Relaxed surfaces of Cu2HfAl (Fm-3m)

Miller indices refer to the conventional cell with roughly a = 6.2 Å. A slab's termination, or an adsorbate's site, needn't be the most stable one. Unless it was free, the lattice is the bulk crystal's, which may come from another functional.

A (110) slab (4 Al, 8 Cu and 4 Hf atoms), relaxed in r2SCAN:
16
Lattice="4.356 0 0 0 6.1603 0 0 0 21.534" pbc="T T F"
Hf 0 0 7.473
Cu 2.178 1.539 7.536
Al 0 3.08 7.488
Cu 2.178 4.622 7.536
Cu 0 1.509 9.64
Cu 0 4.651 9.64
Al 2.178 0 9.673
Hf 2.178 3.08 9.699
Hf 0 0 11.835
Cu 2.178 1.571 11.894
Al 0 3.08 11.861
Cu 2.178 4.589 11.894
Al 2.178 0 14.046
Cu 0 1.541 13.998
Cu 0 4.619 13.998
Hf 2.178 3.08 14.061

A (110) slab with CO added as an adsorbate (8 Al, 1 C, 16 Cu, 8 Hf and 1 O atoms), relaxed in r2SCAN with the first 16 atoms held:
34
Lattice="4.356 6.1603 0 -4.356 6.1603 0 0 0 21.534" pbc="T T F"
Hf 0 0 6.223
Al 0 3.08 6.238
Hf 0 6.16 6.223
Al 0 9.241 6.238
Cu -2.178 4.622 6.286
Cu 2.178 4.622 6.286
Cu -2.178 7.699 6.286
Cu 2.178 7.699 6.286
Cu 0 1.509 8.39
Hf -2.178 3.08 8.449
Hf 2.178 3.08 8.449
Cu 0 4.651 8.39
Al -2.178 6.16 8.423
Al 2.178 6.16 8.423
Cu 0 7.669 8.39
Cu 0 10.812 8.39
Al 0 9.243 10.542
Al -0.002 3.091 10.61
Cu -2.135 4.591 10.597
Cu 2.144 4.567 10.625
Hf 0.009 6.184 10.568
Cu -2.198 7.817 10.711
Cu 2.213 7.781 10.67
Hf 0.007 12.27 10.676
Cu 0.007 1.717 12.733
Cu 0.008 4.582 12.73
Al -2.101 6.207 12.704
Al 2.165 6.223 12.714
Cu 0.051 7.55 12.757
Hf 1.92 9.407 12.892
Hf -1.97 9.402 12.983
Cu 0.066 11.407 13.234
C 0.132 9.4 14.017
O -0.939 9.331 14.77

A (110) slab (8 Al, 16 Cu and 8 Hf atoms), relaxed in r2SCAN with the first 16 atoms held:
32
Lattice="4.356 6.1603 0 -4.356 6.1603 0 0 0 21.534" pbc="T T F"
Hf 0 0 6.223
Al 0 3.08 6.238
Hf 0 6.16 6.223
Al 0 9.241 6.238
Cu -2.178 4.622 6.286
Cu 2.178 4.622 6.286
Cu -2.178 7.699 6.286
Cu 2.178 7.699 6.286
Cu 0 1.509 8.39
Hf -2.178 3.08 8.449
Hf 2.178 3.08 8.449
Cu 0 4.651 8.39
Al -2.178 6.16 8.423
Al 2.178 6.16 8.423
Cu 0 7.669 8.39
Cu 0 10.812 8.39
Hf 0 0.002 10.58
Al 0 3.081 10.611
Cu -2.18 4.596 10.648
Cu 2.179 4.597 10.648
Hf 0 6.16 10.579
Cu -2.178 7.727 10.649
Cu 2.177 7.726 10.649
Al 0 9.242 10.612
Cu -0.001 1.545 12.743
Cu -0.001 4.618 12.743
Cu -0.001 7.707 12.741
Cu 0 10.779 12.745
Hf -2.179 3.083 12.808
Hf 2.178 3.083 12.808
Al -2.178 6.161 12.81
Al 2.176 6.161 12.81
